Relaxed structures: P63/mmc BN(0001) on Fdd2 Ag2O3(110)

12 cells of BN(0001) on 2 of Ag2O3(110), with [1-210] along [001]; the film is strained by −3.5% and −4.1% in the plane and −2.0% along its normal. The learned potential PET-MAD placed the film on the substrate, for up to three pairs of terminations. DFT then relaxed up to 6 Å on each side of the interface, with the rest of the substrate held and the rest of the film rigid, and the same atoms of each slab alone.

The interface (48 Ag, 72 B, 72 N and 72 O atoms), relaxed in r2SCAN+rVV10:
264
Lattice="7.2418 0 0 0 8.3094 0 0 0 56" pbc="T T F"
O 3.3 2.692 6.526
O 6.921 2.692 6.526
Ag 1.516 2.508 7.238
Ag 5.137 2.508 7.238
O 1.356 4.848 7.832
O 4.977 4.848 7.832
O 2.186 0.571 8.012
O 5.807 0.571 8.012
Ag 1.597 6.896 8.078
Ag 5.217 6.896 8.078
O 0.461 2.494 9.161
O 4.081 2.494 9.161
Ag 3.594 4.428 9.215
Ag 7.215 4.428 9.215
O 3.266 6.417 9.343
O 6.887 6.417 9.343
Ag 2.681 1.221 9.863
Ag 6.302 1.221 9.863
O 1.444 8.162 10.574
O 5.065 8.162 10.574
O 2.31 4.089 10.675
O 5.931 4.089 10.675
Ag 2.726 6.855 11.278
Ag 6.347 6.855 11.278
O 3.204 1.684 11.809
O 6.824 1.684 11.809
Ag 0.004 3.645 12.056
Ag 3.625 3.645 12.056
O 0.492 5.615 12.106
O 4.112 5.615 12.106
Ag 1.815 1.153 13.216
Ag 5.436 1.153 13.216
O 2.302 7.492 13.166
O 5.923 7.492 13.166
O 1.397 3.11 13.446
O 5.018 3.11 13.446
Ag 0.909 6.242 13.975
Ag 4.53 6.242 13.975
O 0.562 0.748 14.669
O 4.183 0.748 14.669
O 3.278 4.902 14.669
O 6.899 4.902 14.669
Ag 0.909 3.563 15.363
Ag 4.53 3.563 15.363
O 1.397 6.694 15.892
O 5.018 6.694 15.892
Ag 1.815 0.343 16.122
Ag 5.436 0.343 16.122
O 2.302 2.312 16.172
O 5.923 2.312 16.172
O 0.492 4.189 17.232
O 4.112 4.189 17.232
Ag 0.004 6.159 17.282
Ag 3.625 6.159 17.282
O 3.207 8.117 17.512
O 6.828 8.117 17.512
Ag 2.72 2.939 18.041
Ag 6.341 2.939 18.041
O 1.468 1.599 18.736
O 5.089 1.599 18.736
O 2.373 5.754 18.736
O 5.994 5.754 18.736
Ag 2.72 0.26 19.43
Ag 6.341 0.26 19.43
O 3.207 3.391 19.959
O 6.828 3.391 19.959
Ag 0.004 5.349 20.189
Ag 3.625 5.349 20.189
O 0.492 7.319 20.239
O 4.112 7.319 20.239
O 2.302 0.887 21.299
O 5.923 0.887 21.299
Ag 1.815 2.856 21.349
Ag 5.436 2.856 21.349
O 1.397 4.814 21.579
O 5.018 4.814 21.579
Ag 0.909 7.945 22.108
Ag 4.53 7.945 22.108
O 0.562 2.451 22.802
O 4.183 2.451 22.802
O 3.278 6.606 22.802
O 6.899 6.606 22.802
Ag 0.909 5.266 23.496
Ag 4.53 5.266 23.496
O 1.397 0.088 24.025
O 5.018 0.088 24.025
Ag 1.815 2.046 24.255
Ag 5.436 2.046 24.255
O 2.302 4.016 24.305
O 5.923 4.016 24.305
O 0.512 5.889 25.376
O 4.122 5.898 25.359
Ag 0.013 7.859 25.437
Ag 3.617 7.858 25.4
O 3.219 1.505 25.619
O 6.81 1.512 25.655
Ag 6.359 4.648 26.195
Ag 2.745 4.65 26.171
O 5.052 3.334 26.847
O 1.525 3.299 26.912
O 6.048 7.448 26.922
O 2.406 7.481 26.896
Ag 2.777 1.927 27.529
Ag 6.231 1.942 27.536
O 3.341 5.135 28.051
O 6.92 5.081 28.133
Ag 3.76 7.072 28.279
O 4.15 0.706 28.417
Ag 0.105 7.063 28.371
O 0.406 0.794 28.466
O 2.491 2.551 29.43
O 5.829 2.608 29.483
Ag 2.054 4.693 29.505
Ag 5.506 4.667 29.543
O 5.137 6.632 29.649
O 1.475 6.589 29.708
Ag 0.55 2.284 29.823
Ag 4.117 1.398 30.368
O 4.015 4.295 30.784
O 0.761 4.004 30.892
B 3.874 3.843 32.18
N 3.838 2.275 32.335
B 1.299 3.769 32.353
N 1.387 2.288 32.564
N 2.581 4.435 32.618
B 2.6 1.616 32.683
N 6.234 2.295 32.732
B 5.026 1.601 32.792
B 0.207 1.603 32.9
B 6.22 3.694 32.965
N 5.001 4.375 33.007
N 2.608 0.253 33.1
N 5.018 0.247 33.212
N 0.199 4.361 33.167
B 2.592 5.727 33.163
N 0.196 0.249 33.322
B 1.41 7.849 33.344
B 3.804 7.843 33.266
B 5.014 5.734 33.377
N 3.8 6.443 33.384
B 0.19 5.737 33.474
N 1.407 6.443 33.482
B 6.224 7.848 33.458
N 6.214 6.442 33.673
N 2.622 2.403 35.896
N 0.208 2.401 36.008
N 5.041 2.402 35.971
B 3.831 3.112 36.025
B 1.416 3.111 36.056
B 6.245 3.108 36.129
B 2.623 1.022 36.202
B 0.209 1.022 36.284
B 5.041 1.022 36.256
N 3.832 4.489 36.33
N 1.421 0.338 36.442
N 3.83 0.333 36.401
N 1.416 4.483 36.376
N 6.244 0.34 36.502
N 6.244 4.472 36.47
B 2.625 5.176 36.525
B 0.213 5.169 36.611
B 5.033 5.171 36.584
B 1.418 7.266 36.72
B 3.831 7.266 36.697
N 2.625 6.558 36.785
N 5.034 6.559 36.836
B 6.244 7.264 36.765
N 0.213 6.559 36.854
B 1.418 0.261 39.826
B 3.832 0.261 39.826
B 6.246 0.261 39.826
N 0.212 0.952 39.827
N 2.626 0.952 39.827
N 5.04 0.952 39.827
B 0.211 2.339 39.826
B 2.625 2.339 39.826
B 5.039 2.339 39.826
N 1.419 3.029 39.827
N 3.833 3.029 39.827
N 6.247 3.029 39.827
B 1.418 4.416 39.826
B 3.832 4.416 39.826
B 6.246 4.416 39.826
N 0.212 5.106 39.827
N 2.626 5.106 39.827
N 5.04 5.106 39.827
B 0.211 6.493 39.826
B 2.625 6.493 39.826
B 5.039 6.493 39.826
N 1.419 7.184 39.827
N 3.833 7.184 39.827
N 6.247 7.184 39.827
N 1.417 0.251 43.017
N 3.831 0.251 43.017
N 6.245 0.251 43.017
B 0.21 0.941 43.017
B 2.624 0.941 43.017
B 5.038 0.941 43.017
N 0.21 2.329 43.017
N 2.624 2.329 43.017
N 5.038 2.329 43.017
B 1.417 3.018 43.017
B 3.831 3.018 43.017
B 6.245 3.018 43.017
N 1.417 4.406 43.017
N 3.831 4.406 43.017
N 6.245 4.406 43.017
B 0.21 5.096 43.017
B 2.624 5.096 43.017
B 5.038 5.096 43.017
N 0.21 6.483 43.017
N 2.624 6.483 43.017
N 5.038 6.483 43.017
B 1.417 7.173 43.017
B 3.831 7.173 43.017
B 6.245 7.173 43.017
B 1.426 0.255 46.256
B 3.84 0.255 46.256
B 6.253 0.255 46.256
N 0.219 0.945 46.257
N 2.633 0.945 46.257
N 5.047 0.945 46.257
B 0.219 2.332 46.256
B 2.633 2.332 46.256
B 5.046 2.332 46.256
N 1.426 3.022 46.257
N 3.84 3.022 46.257
N 6.254 3.022 46.257
B 1.426 4.41 46.256
B 3.84 4.41 46.256
B 6.253 4.41 46.256
N 0.219 5.1 46.257
N 2.633 5.1 46.257
N 5.047 5.1 46.257
B 0.219 6.487 46.256
B 2.633 6.487 46.256
B 5.046 6.487 46.256
N 1.426 7.177 46.257
N 3.84 7.177 46.257
N 6.254 7.177 46.257
N 1.418 0.255 49.518
N 3.832 0.255 49.518
N 6.245 0.255 49.518
B 0.211 0.945 49.524
B 2.625 0.945 49.524
B 5.039 0.945 49.524
N 0.211 2.333 49.518
N 2.625 2.333 49.518
N 5.038 2.333 49.518
B 1.418 3.022 49.524
B 3.832 3.022 49.524
B 6.246 3.022 49.524
N 1.418 4.41 49.518
N 3.832 4.41 49.518
N 6.245 4.41 49.518
B 0.211 5.1 49.524
B 2.625 5.1 49.524
B 5.039 5.1 49.524
N 0.211 6.487 49.518
N 2.625 6.487 49.518
N 5.038 6.487 49.518
B 1.418 7.177 49.524
B 3.832 7.177 49.524
B 6.246 7.177 49.524

The strained slab of P63/mmc BN(0001) alone (72 B and 72 N atoms), relaxed in r2SCAN+rVV10:
144
Lattice="7.2418 0 0 0 8.3094 0 0 0 30.24" pbc="T T F"
B 0.198 3.069 6.656
B 2.612 3.069 6.655
B 5.026 3.068 6.655
N 1.405 3.788 6.66
N 3.819 3.788 6.659
N 6.233 3.788 6.66
N 0.199 1.662 6.786
N 2.613 1.662 6.786
N 5.027 1.662 6.786
B 1.406 0.988 7.034
B 3.82 0.988 7.033
B 6.234 0.988 7.034
B 1.405 5.142 7.065
B 3.819 5.142 7.064
B 6.233 5.142 7.065
N 0.199 5.824 7.29
N 2.612 5.824 7.29
N 5.026 5.824 7.289
B 0.198 7.227 7.452
B 2.612 7.227 7.451
B 5.026 7.227 7.451
N 1.405 7.947 7.456
N 3.819 7.947 7.455
N 6.233 7.947 7.456
B 1.423 3.061 10.136
B 3.837 3.061 10.136
B 6.251 3.061 10.137
N 0.216 2.348 10.168
N 2.63 2.348 10.167
N 5.044 2.348 10.167
N 1.423 4.468 10.205
N 3.837 4.467 10.204
N 6.251 4.468 10.206
B 0.216 5.154 10.406
B 2.63 5.154 10.405
B 5.043 5.153 10.405
B 0.216 0.999 10.576
B 2.63 0.999 10.576
B 5.045 0.999 10.576
N 1.423 0.322 10.797
N 3.838 0.322 10.798
N 6.251 0.322 10.799
N 0.216 6.511 10.78
N 2.63 6.511 10.779
N 5.043 6.51 10.78
B 1.423 7.224 10.835
B 3.837 7.223 10.835
B 6.251 7.223 10.836
B 1.419 0.316 13.893
B 3.833 0.316 13.893
B 6.247 0.316 13.893
N 0.213 1.007 13.893
N 2.627 1.007 13.893
N 5.041 1.007 13.893
B 0.212 2.394 13.893
B 2.626 2.394 13.893
B 5.04 2.394 13.893
N 1.42 3.084 13.893
N 3.834 3.084 13.893
N 6.248 3.084 13.893
B 1.419 4.471 13.893
B 3.833 4.471 13.893
B 6.247 4.471 13.893
N 0.213 5.161 13.893
N 2.627 5.161 13.893
N 5.041 5.161 13.893
B 0.212 6.548 13.893
B 2.626 6.548 13.893
B 5.04 6.548 13.893
N 1.42 7.239 13.893
N 3.834 7.239 13.893
N 6.248 7.239 13.893
N 1.418 0.306 17.084
N 3.832 0.306 17.084
N 6.246 0.306 17.084
B 0.211 0.996 17.084
B 2.625 0.996 17.084
B 5.039 0.996 17.084
N 0.211 2.384 17.084
N 2.625 2.384 17.084
N 5.039 2.384 17.084
B 1.418 3.074 17.084
B 3.832 3.074 17.084
B 6.246 3.074 17.084
N 1.418 4.461 17.084
N 3.832 4.461 17.084
N 6.246 4.461 17.084
B 0.211 5.151 17.084
B 2.625 5.151 17.084
B 5.039 5.151 17.084
N 0.211 6.538 17.084
N 2.625 6.538 17.084
N 5.039 6.538 17.084
B 1.418 7.228 17.084
B 3.832 7.228 17.084
B 6.246 7.228 17.084
B 1.427 0.31 20.323
B 3.841 0.31 20.323
B 6.255 0.31 20.323
N 0.22 1 20.323
N 2.634 1 20.323
N 5.048 1 20.323
B 0.22 2.387 20.323
B 2.634 2.387 20.323
B 5.048 2.387 20.323
N 1.427 3.078 20.323
N 3.841 3.078 20.323
N 6.255 3.078 20.323
B 1.427 4.465 20.323
B 3.841 4.465 20.323
B 6.255 4.465 20.323
N 0.22 5.155 20.323
N 2.634 5.155 20.323
N 5.048 5.155 20.323
B 0.22 6.542 20.323
B 2.634 6.542 20.323
B 5.048 6.542 20.323
N 1.427 7.232 20.323
N 3.841 7.232 20.323
N 6.255 7.232 20.323
N 1.419 0.31 23.585
N 3.833 0.31 23.585
N 6.247 0.31 23.585
B 0.212 1 23.591
B 2.626 1 23.591
B 5.04 1 23.591
N 0.212 2.388 23.585
N 2.626 2.388 23.585
N 5.04 2.388 23.585
B 1.419 3.078 23.591
B 3.833 3.078 23.591
B 6.247 3.078 23.591
N 1.419 4.465 23.585
N 3.833 4.465 23.585
N 6.247 4.465 23.585
B 0.212 5.155 23.591
B 2.626 5.155 23.591
B 5.04 5.155 23.591
N 0.212 6.543 23.585
N 2.626 6.543 23.585
N 5.04 6.543 23.585
B 1.419 7.232 23.591
B 3.833 7.232 23.591
B 6.247 7.232 23.591
